Relaxed structures from a DFT study of a neutral Al atom on Si's site in H-covered Si(111)

They can include metastable forms and reference structures, such as a clean host or a free molecule. Learned potentials proposed many of the starting structures, and made any amorphous part.

A slab (AlH18Si107), relaxed in r2SCAN+rVV10 with the first 27 atoms held:
126
Lattice="11.5311 0 0 -5.7655 9.9862 0 0 0 32.5" pbc="T T F"
H 0 2.219 6
H 3.844 2.219 6
H 7.687 2.219 6
H -1.922 5.548 6
H 1.922 5.548 6
H 5.766 5.548 6
H -3.844 8.877 6
H 0 8.877 6
H 3.844 8.877 6
Si 0 2.219 7.49
Si 3.844 2.219 7.49
Si 7.687 2.219 7.49
Si -1.922 5.548 7.49
Si 1.922 5.548 7.49
Si 5.766 5.548 7.49
Si -3.844 8.877 7.49
Si 0 8.877 7.49
Si 3.844 8.877 7.49
Si 1.922 1.11 8.275
Si 5.766 1.11 8.275
Si 9.609 1.11 8.275
Si 0 4.438 8.275
Si 3.844 4.438 8.275
Si 7.687 4.438 8.275
Si -1.922 7.767 8.275
Si 1.922 7.767 8.275
Si 5.766 7.767 8.275
Si 1.922 1.109 10.625
Si 5.766 1.109 10.624
Si 9.61 1.109 10.624
Si 0.001 4.438 10.624
Si 3.844 4.438 10.624
Si 7.688 4.438 10.624
Si -1.921 7.767 10.624
Si 1.922 7.767 10.624
Si 5.766 7.767 10.625
Si 0 0 11.411
Si 3.845 -0.001 11.41
Si 7.688 0 11.41
Si -1.921 3.328 11.41
Si 1.923 3.328 11.411
Si 5.766 3.328 11.41
Si -3.843 6.657 11.41
Si 0.001 6.657 11.411
Si 3.844 6.657 11.411
Si 0.001 -0.001 13.765
Si 7.689 -0.001 13.763
Si -1.92 3.328 13.763
Si 1.923 3.328 13.764
Si 5.767 3.328 13.763
Si -3.841 6.656 13.764
Si 0.002 6.656 13.764
Si 3.845 6.657 13.764
Si -1.919 9.985 13.764
Si 3.845 2.218 14.55
Si 7.689 2.218 14.549
Si 5.767 5.547 14.549
Si -3.842 8.876 14.548
Si 0.001 2.219 14.552
Si -1.92 5.546 14.551
Si 1.924 5.547 14.552
Si 0.002 8.875 14.551
Si 3.844 8.876 14.552
Si 0.001 2.22 16.905
Si 3.847 2.218 16.902
Si 7.69 2.218 16.902
Si -1.916 5.545 16.904
Si 1.925 5.546 16.906
Si 5.768 5.546 16.902
Si -3.839 8.874 16.9
Si 0.005 8.873 16.904
Si 3.844 8.875 16.905
Si 1.922 1.109 17.688
Si 5.767 1.108 17.691
Si 9.61 1.109 17.692
Si 0.004 4.438 17.7
Si 3.846 4.437 17.694
Si 7.689 4.438 17.691
Si -1.92 7.766 17.69
Si 1.924 7.764 17.7
Si 5.766 7.767 17.688
Si 1.927 1.11 20.037
Si 5.77 1.106 20.043
Si 9.607 1.111 20.044
Si 3.849 4.435 20.047
Si 7.692 4.436 20.043
Si -1.907 7.758 20.039
Si 5.768 7.762 20.037
Si 0.008 4.443 20.054
Si 1.922 7.758 20.054
Si 11.527 0.002 20.829
Si -1.918 3.332 20.837
Si 5.767 3.328 20.84
Si -3.843 6.662 20.828
Si -1.925 9.984 20.828
Si 1.921 9.981 20.836
Si 1.923 3.33 20.855
Si 0 6.657 20.869
Si 3.843 6.656 20.855
Si -1.91 3.339 23.186
Si 1.957 3.321 23.193
Si 5.778 3.322 23.19
Si 0.019 6.647 23.214
Si 3.868 6.631 23.193
Si -3.835 6.653 23.172
Si -5.76 9.983 23.174
Si -1.914 9.981 23.172
Si 1.919 9.971 23.186
Si 0.009 2.23 23.949
Si 3.845 2.203 23.946
Si 7.699 2.212 23.946
Si -1.926 5.571 23.943
Si 5.78 5.554 23.946
Si -3.845 8.877 23.94
Si -0.022 8.868 23.943
Si 3.838 8.863 23.949
Al 1.907 5.556 24.269
H -0.004 2.209 25.443
H 3.853 2.188 25.44
H 7.697 2.214 25.441
H -1.958 5.555 25.438
H 5.797 5.555 25.44
H -3.847 8.879 25.435
H -0.025 8.904 25.438
H 3.85 8.885 25.443
H 1.94 5.537 25.862

A slab (AlH18Si107), relaxed in r2SCAN+rVV10 with the first 27 atoms held:
126
Lattice="11.5311 0 0 -5.7655 9.9862 0 0 0 32.5" pbc="T T F"
H 0 2.219 6
H 3.844 2.219 6
H 7.687 2.219 6
H -1.922 5.548 6
H 1.922 5.548 6
H 5.766 5.548 6
H -3.844 8.877 6
H 0 8.877 6
H 3.844 8.877 6
Si 0 2.219 7.49
Si 3.844 2.219 7.49
Si 7.687 2.219 7.49
Si -1.922 5.548 7.49
Si 1.922 5.548 7.49
Si 5.766 5.548 7.49
Si -3.844 8.877 7.49
Si 0 8.877 7.49
Si 3.844 8.877 7.49
Si 1.922 1.11 8.275
Si 5.766 1.11 8.275
Si 9.609 1.11 8.275
Si 0 4.438 8.275
Si 3.844 4.438 8.275
Si 7.687 4.438 8.275
Si -1.922 7.767 8.275
Si 1.922 7.767 8.275
Si 5.766 7.767 8.275
Si 1.922 1.109 10.624
Si 5.766 1.109 10.625
Si 9.61 1.109 10.625
Si 0.001 4.438 10.624
Si 3.844 4.438 10.624
Si 7.688 4.438 10.624
Si -1.921 7.767 10.624
Si 1.922 7.767 10.625
Si 5.766 7.767 10.624
Si 0.001 -0.001 11.411
Si 3.844 -0.001 11.411
Si 7.688 0 11.412
Si -1.921 3.329 11.411
Si 1.923 3.328 11.411
Si 5.766 3.328 11.411
Si -3.843 6.657 11.409
Si 0 6.657 11.411
Si 3.844 6.657 11.411
Si -1.92 3.328 13.764
Si 1.924 3.328 13.763
Si 5.768 3.328 13.764
Si -3.842 6.657 13.761
Si 0.001 6.656 13.764
Si 3.846 6.656 13.764
Si -5.764 9.985 13.764
Si -1.92 9.985 13.764
Si 1.924 9.985 13.766
Si 0.001 2.218 14.551
Si 3.845 2.218 14.551
Si 7.689 2.219 14.552
Si -1.923 5.548 14.551
Si 1.923 5.547 14.551
Si 5.768 5.548 14.551
Si -3.843 8.874 14.551
Si 0.001 8.875 14.552
Si 3.846 8.875 14.552
Si 0.005 2.218 16.903
Si 3.846 2.218 16.903
Si 7.691 2.218 16.905
Si -1.919 5.546 16.904
Si 1.925 5.544 16.903
Si 5.769 5.546 16.905
Si -3.841 8.874 16.905
Si 0.003 8.874 16.906
Si 3.847 8.875 16.905
Si 1.923 1.107 17.695
Si 5.766 1.109 17.693
Si 9.613 1.109 17.692
Si -0.001 4.439 17.693
Si 3.846 4.438 17.695
Si 7.688 4.439 17.697
Si -1.922 7.766 17.697
Si 1.924 7.764 17.692
Si 5.766 7.767 17.699
Si 1.931 1.131 20.043
Si 5.77 1.107 20.044
Si 9.616 1.109 20.043
Si 0.025 4.423 20.041
Si 3.83 4.419 20.043
Si 1.925 7.761 20.043
Si 7.69 4.432 20.051
Si -1.915 7.767 20.051
Si 5.768 7.766 20.053
Si 0.007 0.011 20.839
Si 3.839 0.008 20.841
Si -1.911 3.332 20.833
Si 5.756 3.329 20.841
Si 0.002 6.647 20.833
Si 3.837 6.646 20.839
Si -3.844 6.657 20.839
Si 1.925 9.984 20.832
Si 1.918 3.331 20.903
Si 0.015 0.004 23.186
Si 3.871 0.008 23.188
Si 5.773 3.301 23.188
Si 9.616 3.313 23.18
Si 3.848 6.642 23.186
Si -3.838 6.654 23.189
Si 0.017 6.659 23.18
Si 1.934 9.979 23.18
Al 1.945 3.316 23.366
Si 7.691 2.226 23.936
Si -1.916 5.545 23.943
Si 5.766 5.532 23.947
Si -3.83 8.884 23.947
Si -0.004 8.871 23.936
Si 3.853 8.871 23.943
Si -0.1 2.179 24.079
Si 3.929 2.17 24.083
Si 1.906 5.655 24.08
H 7.695 2.223 25.431
H -1.915 5.544 25.439
H 5.765 5.541 25.443
H -3.838 8.881 25.443
H 0 8.868 25.431
H 3.854 8.871 25.438
H -0.345 2.043 25.55
H 4.194 2.017 25.549
H 1.902 5.935 25.55

A slab (AlH18Si107), relaxed in r2SCAN+rVV10 with the first 27 atoms held:
126
Lattice="11.5311 0 0 -5.7655 9.9862 0 0 0 32.5" pbc="T T F"
H 0 2.219 6
H 3.844 2.219 6
H 7.687 2.219 6
H -1.922 5.548 6
H 1.922 5.548 6
H 5.766 5.548 6
H -3.844 8.877 6
H 0 8.877 6
H 3.844 8.877 6
Si 0 2.219 7.49
Si 3.844 2.219 7.49
Si 7.687 2.219 7.49
Si -1.922 5.548 7.49
Si 1.922 5.548 7.49
Si 5.766 5.548 7.49
Si -3.844 8.877 7.49
Si 0 8.877 7.49
Si 3.844 8.877 7.49
Si 1.922 1.11 8.275
Si 5.766 1.11 8.275
Si 9.609 1.11 8.275
Si 0 4.438 8.275
Si 3.844 4.438 8.275
Si 7.687 4.438 8.275
Si -1.922 7.767 8.275
Si 1.922 7.767 8.275
Si 5.766 7.767 8.275
Si 1.922 1.109 10.625
Si 5.766 1.109 10.624
Si 9.61 1.109 10.625
Si 0.001 4.438 10.625
Si 3.844 4.438 10.625
Si 7.688 4.436 10.623
Si -1.92 7.767 10.623
Si 1.923 7.767 10.625
Si 5.765 7.767 10.623
Si 0 0 11.413
Si 3.845 -0.001 11.411
Si 7.688 0 11.414
Si -1.921 3.328 11.413
Si 1.923 3.328 11.413
Si 5.766 3.328 11.412
Si -3.843 6.657 11.401
Si 0.001 6.657 11.413
Si 3.844 6.657 11.413
Si -3.841 6.656 13.749
Si 0.001 0 13.766
Si -1.919 3.327 13.766
Si 1.924 3.328 13.767
Si 5.768 3.328 13.765
Si 0.003 6.655 13.766
Si 3.844 6.656 13.766
Si -1.92 9.984 13.765
Si 1.923 9.985 13.768
Si -1.927 5.551 14.546
Si 5.771 5.551 14.546
Si -3.844 8.87 14.546
Si 0.001 2.219 14.558
Si 3.845 2.218 14.554
Si 7.688 2.22 14.556
Si 1.923 5.547 14.558
Si 0 8.875 14.556
Si 3.844 8.876 14.556
Si 0.006 2.222 16.912
Si 3.847 2.217 16.907
Si 7.691 2.218 16.91
Si -1.92 5.546 16.895
Si 1.922 5.541 16.912
Si 5.775 5.548 16.895
Si -3.839 8.868 16.896
Si 0.003 8.873 16.91
Si 3.844 8.877 16.91
Si 1.921 1.099 17.696
Si 5.765 1.11 17.701
Si 9.612 1.112 17.7
Si -0.012 4.445 17.702
Si 3.852 4.444 17.696
Si 7.687 4.441 17.703
Si -1.925 7.766 17.703
Si 1.921 7.763 17.7
Si 5.763 7.769 17.703
Si 1.945 1.068 20.031
Si -0.012 4.445 20.04
Si 3.891 4.438 20.031
Si 5.772 1.106 20.053
Si 9.619 1.115 20.052
Si 7.696 4.429 20.058
Si -1.91 7.764 20.058
Si 1.922 7.755 20.052
Si 5.768 7.766 20.057
Si -1.921 3.344 20.839
Si 5.771 3.334 20.844
Si -0.013 6.648 20.839
Si -3.845 6.658 20.845
Si -1.924 9.979 20.844
Si 1.927 9.983 20.838
Si 0.005 0.011 20.85
Si 3.837 6.648 20.85
Al 1.913 3.334 20.966
Si 0.01 0.01 23.201
Si 3.85 0.007 23.197
Si -1.904 3.322 23.191
Si 5.763 3.319 23.197
Si 0.015 6.645 23.191
Si 3.84 6.644 23.201
Si -3.839 6.655 23.195
Si 1.929 9.982 23.189
Si 1.934 3.322 23.4
Si 7.694 2.222 23.948
Si 0.001 8.87 23.948
Si -1.917 5.545 23.954
Si 5.769 5.543 23.957
Si -3.837 8.876 23.957
Si 3.851 8.872 23.951
Si -0.022 2.207 24.051
Si 3.877 2.2 24.053
Si 1.921 5.573 24.051
H 7.695 2.215 25.444
H 0.007 8.872 25.444
H 3.845 8.876 25.447
H -0.201 2.111 25.533
H 4.056 2.096 25.535
H -1.921 5.547 25.45
H 5.771 5.546 25.452
H 1.915 5.776 25.534
H -3.839 8.872 25.453

A slab (AlH18Si107), relaxed in r2SCAN+rVV10 with the first 27 atoms held:
126
Lattice="11.5311 0 0 -5.7655 9.9862 0 0 0 32.5" pbc="T T F"
H 0 2.219 6
H 3.844 2.219 6
H 7.687 2.219 6
H -1.922 5.548 6
H 1.922 5.548 6
H 5.766 5.548 6
H -3.844 8.877 6
H 0 8.877 6
H 3.844 8.877 6
Si 0 2.219 7.49
Si 3.844 2.219 7.49
Si 7.687 2.219 7.49
Si -1.922 5.548 7.49
Si 1.922 5.548 7.49
Si 5.766 5.548 7.49
Si -3.844 8.877 7.49
Si 0 8.877 7.49
Si 3.844 8.877 7.49
Si 1.922 1.11 8.275
Si 5.766 1.11 8.275
Si 9.609 1.11 8.275
Si 0 4.438 8.275
Si 3.844 4.438 8.275
Si 7.687 4.438 8.275
Si -1.922 7.767 8.275
Si 1.922 7.767 8.275
Si 5.766 7.767 8.275
Si 1.923 1.108 10.625
Si 5.766 1.109 10.626
Si 9.61 1.109 10.625
Si 0.001 4.438 10.625
Si 3.845 4.438 10.625
Si 7.688 4.438 10.625
Si -1.921 7.767 10.625
Si 1.923 7.767 10.625
Si 5.766 7.767 10.617
Si 3.844 -0.001 11.415
Si 7.688 0 11.415
Si -1.922 3.328 11.413
Si 1.924 3.328 11.412
Si 5.766 3.329 11.415
Si 0.001 6.658 11.413
Si 3.848 6.659 11.407
Si 7.683 6.66 11.407
Si 5.766 9.981 11.407
Si -1.919 3.328 13.766
Si 1.925 3.327 13.765
Si 5.768 3.328 13.77
Si 0.002 6.655 13.766
Si 3.853 6.66 13.758
Si 7.682 6.661 13.757
Si -1.92 9.984 13.77
Si 1.924 9.985 13.77
Si 5.768 9.977 13.758
Si 0.002 2.206 14.541
Si -1.934 5.555 14.54
Si 1.934 5.553 14.541
Si 3.844 2.219 14.559
Si 7.69 2.219 14.558
Si 5.766 5.548 14.561
Si -3.844 8.876 14.561
Si 0.001 8.874 14.558
Si 3.845 8.876 14.56
Si 0.008 2.22 16.885
Si 3.847 2.217 16.914
Si 7.693 2.219 16.913
Si -1.918 5.545 16.884
Si 1.925 5.54 16.885
Si 5.768 5.541 16.92
Si -3.837 8.878 16.92
Si 0.002 8.872 16.913
Si 3.845 8.876 16.918
Si -0.005 4.441 17.647
Si 1.918 1.117 17.711
Si 5.768 1.108 17.701
Si 9.616 1.118 17.704
Si 3.835 4.438 17.711
Si 7.696 4.44 17.706
Si -1.919 7.759 17.706
Si 1.918 7.757 17.704
Si 5.766 7.767 17.706
Si 1.945 1.114 20.068
Si 5.776 1.104 20.054
Si 9.621 1.114 20.06
Al 0.019 4.428 20.056
Si 3.851 4.417 20.068
Si 7.691 4.426 20.063
Si -1.909 7.771 20.063
Si 1.924 7.755 20.06
Si 5.769 7.765 20.06
Si 0.008 0.007 20.848
Si 5.766 3.331 20.846
Si 3.842 6.647 20.848
Si -3.842 6.656 20.847
Si -1.924 9.985 20.846
Si 1.963 3.305 20.903
Si 9.553 3.312 20.908
Si -0.014 6.715 20.908
Si 1.926 9.984 20.852
Si 0.009 0 23.199
Si 1.954 3.311 23.243
Si 5.774 3.318 23.199
Si 9.599 3.313 23.244
Si -3.835 6.653 23.197
Si 0.008 6.675 23.244
Si 3.848 6.65 23.199
Si -1.908 9.984 23.199
Si 1.93 9.982 23.205
Si 0.008 2.215 23.983
Si 3.865 2.207 24.009
Si 7.675 2.208 24.007
Si -1.922 5.548 23.986
Si 1.93 5.543 23.983
Si 5.77 5.543 23.961
Si -3.837 8.875 23.961
Si 0.004 8.893 24.007
Si 3.853 8.871 23.963
H 0.001 2.186 25.478
H 3.936 2.166 25.503
H 7.612 2.176 25.501
H 5.77 5.546 25.457
H -1.949 5.564 25.482
H 1.952 5.564 25.478
H -3.839 8.874 25.457
H 3.854 8.871 25.459
H -0.001 8.964 25.501

A slab (AlH18Si107), relaxed in r2SCAN+rVV10 with the first 27 atoms held:
126
Lattice="11.5311 0 0 -5.7655 9.9862 0 0 0 32.5" pbc="T T F"
H 0 2.219 6
H 3.844 2.219 6
H 7.687 2.219 6
H -1.922 5.548 6
H 1.922 5.548 6
H 5.766 5.548 6
H -3.844 8.877 6
H 0 8.877 6
H 3.844 8.877 6
Si 0 2.219 7.49
Si 3.844 2.219 7.49
Si 7.687 2.219 7.49
Si -1.922 5.548 7.49
Si 1.922 5.548 7.49
Si 5.766 5.548 7.49
Si -3.844 8.877 7.49
Si 0 8.877 7.49
Si 3.844 8.877 7.49
Si 1.922 1.11 8.275
Si 5.766 1.11 8.275
Si 9.609 1.11 8.275
Si 0 4.438 8.275
Si 3.844 4.438 8.275
Si 7.687 4.438 8.275
Si -1.922 7.767 8.275
Si 1.922 7.767 8.275
Si 5.766 7.767 8.275
Si 1.928 1.115 10.613
Si 5.768 1.108 10.628
Si 9.613 1.11 10.628
Si 0.006 4.435 10.612
Si 3.843 4.43 10.613
Si 7.689 4.433 10.63
Si -1.916 7.769 10.63
Si 1.923 7.764 10.628
Si 5.766 7.767 10.63
Si 0.004 0.007 11.422
Si 3.84 0.006 11.427
Si 7.689 -0.001 11.419
Si -1.917 3.331 11.423
Si 1.916 3.332 11.377
Si 5.759 3.329 11.427
Si -3.844 6.658 11.421
Si 0.001 6.652 11.423
Si 3.84 6.65 11.422
Si 0.009 0.002 13.777
Si 3.865 0.001 13.785
Al 1.937 3.319 13.78
Si 5.775 3.309 13.785
Si 9.607 3.318 13.781
Si 3.847 6.649 13.777
Si -3.841 6.656 13.777
Si 0.009 6.664 13.781
Si 1.93 9.981 13.774
Si -0.059 2.201 14.614
Si 3.885 2.195 14.607
Si 7.687 2.222 14.568
Si -1.921 5.547 14.567
Si 5.764 5.539 14.567
Si 1.908 5.607 14.614
Si -3.837 8.883 14.567
Si -0.003 8.876 14.568
Si 3.846 8.875 14.571
Si -0.011 2.204 16.946
Si 3.873 2.202 16.942
Si 7.695 2.21 16.926
Si -1.914 5.543 16.922
Si 5.77 5.542 16.923
Si 1.929 5.564 16.946
Si -3.836 8.875 16.923
Si 0.011 8.875 16.926
Si 3.852 8.872 16.928
Si 1.929 1.109 17.716
Si 5.778 1.102 17.746
Si 9.601 1.101 17.745
Si 0.003 4.437 17.721
Si 3.847 4.432 17.716
Si 7.691 4.434 17.714
Si -1.917 7.766 17.714
Si 1.925 7.778 17.745
Si 5.773 7.763 17.714
Si 1.929 1.104 20.069
Si 5.783 1.099 20.094
Si 9.607 1.1 20.094
Si 0.005 4.436 20.073
Si 3.852 4.435 20.069
Si 7.694 4.433 20.069
Si -1.914 7.764 20.069
Si 1.929 7.774 20.094
Si 5.772 7.763 20.069
Si -1.918 3.326 20.865
Si 1.928 3.325 20.857
Si 5.772 3.326 20.864
Si -3.837 6.654 20.858
Si 0.005 6.655 20.866
Si 3.851 6.654 20.863
Si -5.759 9.981 20.863
Si -1.917 9.982 20.864
Si 1.928 9.983 20.905
Si -1.916 3.325 23.217
Si 1.929 3.324 23.209
Si 5.773 3.326 23.216
Si -3.836 6.653 23.21
Si 0.006 6.654 23.217
Si 3.852 6.653 23.215
Si -5.758 9.98 23.215
Si -1.915 9.981 23.216
Si 1.929 9.982 23.253
Si 0.008 2.215 23.975
Si 3.85 2.216 23.975
Si 7.694 2.222 23.993
Si -1.916 5.544 23.979
Si 1.929 5.543 23.975
Si 5.774 5.545 23.978
Si -3.837 8.871 23.978
Si 0.001 8.869 23.993
Si 3.857 8.868 23.992
H 0.011 2.216 25.471
H 3.848 2.217 25.471
H 7.693 2.245 25.488
H -1.92 5.547 25.475
H 1.93 5.54 25.471
H 5.778 5.548 25.474
H -3.837 8.866 25.474
H -0.02 8.858 25.488
H 3.879 8.856 25.487

A slab (AlH17Si107), relaxed in r2SCAN+rVV10 with the first 27 atoms held:
125
Lattice="11.5311 0 0 -5.7655 9.9862 0 0 0 32.5" pbc="T T F"
H 0 2.219 6
H 3.844 2.219 6
H 7.687 2.219 6
H -1.922 5.548 6
H 1.922 5.548 6
H 5.766 5.548 6
H -3.844 8.877 6
H 0 8.877 6
H 3.844 8.877 6
Si 0 2.219 7.49
Si 3.844 2.219 7.49
Si 7.687 2.219 7.49
Si -1.922 5.548 7.49
Si 1.922 5.548 7.49
Si 5.766 5.548 7.49
Si -3.844 8.877 7.49
Si 0 8.877 7.49
Si 3.844 8.877 7.49
Si 1.922 1.11 8.275
Si 5.766 1.11 8.275
Si 9.609 1.11 8.275
Si 0 4.438 8.275
Si 3.844 4.438 8.275
Si 7.687 4.438 8.275
Si -1.922 7.767 8.275
Si 1.922 7.767 8.275
Si 5.766 7.767 8.275
Si 1.922 1.109 10.625
Si 5.766 1.11 10.623
Si 9.609 1.109 10.623
Si 0.001 4.438 10.624
Si 3.844 4.438 10.624
Si 7.688 4.438 10.623
Si -1.921 7.767 10.625
Si 1.922 7.766 10.624
Si 5.766 7.767 10.625
Si 0 0 11.41
Si 3.846 0 11.41
Si 7.688 -0.001 11.409
Si -1.921 3.328 11.409
Si 1.923 3.328 11.411
Si 5.767 3.328 11.409
Si -3.843 6.656 11.41
Si 0.001 6.657 11.411
Si 3.844 6.657 11.411
Si -0.001 0 13.763
Si 3.847 0 13.763
Si 7.689 -0.001 13.762
Si -1.92 3.328 13.762
Si 1.923 3.329 13.765
Si 5.767 3.328 13.762
Si -3.842 6.654 13.763
Si 0.002 6.656 13.765
Si 3.844 6.656 13.765
Si 0.001 2.219 14.55
Si 3.846 2.219 14.55
Si 7.689 2.218 14.547
Si -1.919 5.545 14.55
Si 5.766 5.545 14.55
Si -3.842 8.875 14.537
Si 0.004 8.875 14.55
Si 3.844 8.875 14.55
Si 1.924 5.547 14.554
Si 0.002 2.22 16.904
Si 3.847 2.22 16.904
Si 7.69 2.217 16.9
Si -1.917 5.544 16.904
Si 1.924 5.546 16.91
Si 5.766 5.544 16.904
Si -3.841 8.875 16.886
Si 0.005 8.874 16.904
Si 3.843 8.874 16.904
Si 1.925 1.104 17.675
Si 5.769 1.108 17.687
Si 9.612 1.108 17.687
Si 0.005 4.437 17.701
Si 3.845 4.437 17.701
Si 7.69 4.436 17.687
Si -1.921 7.766 17.675
Si 1.925 7.763 17.701
Si 5.772 7.767 17.674
Si 1.926 1.101 20.023
Si 5.77 1.107 20.039
Si 9.613 1.107 20.04
Si 7.691 4.436 20.04
Si -1.924 7.768 20.023
Si 5.776 7.769 20.023
Si 0.007 4.438 20.06
Si 3.844 4.438 20.06
Si 1.926 7.761 20.06
Si -1.919 3.325 20.829
Si 1.926 3.307 20.838
Si 5.771 3.326 20.828
Si -3.84 6.656 20.82
Si -0.013 6.665 20.838
Si 3.865 6.665 20.837
Si -5.76 9.983 20.82
Si -1.919 9.983 20.82
Si 1.926 9.985 20.828
Si 1.926 3.209 23.203
Si -1.919 3.326 23.179
Si 5.771 3.325 23.178
Si -3.84 6.656 23.172
Si -0.096 6.712 23.202
Si 3.946 6.712 23.2
Si -5.761 9.983 23.171
Si -1.918 9.983 23.171
Si 1.926 9.985 23.179
Al 1.925 5.543 23.587
Si -0.019 2.186 23.949
Si 3.872 2.186 23.948
Si 7.692 2.216 23.94
Si -1.955 5.541 23.949
Si 5.806 5.541 23.948
Si -3.839 8.874 23.938
Si -0.01 8.908 23.949
Si 3.862 8.907 23.949
H -0.025 2.174 25.445
H 3.879 2.174 25.444
H 7.692 2.216 25.436
H -1.966 5.54 25.445
H 5.818 5.54 25.444
H -3.839 8.874 25.434
H -0.017 8.92 25.444
H 3.869 8.918 25.444
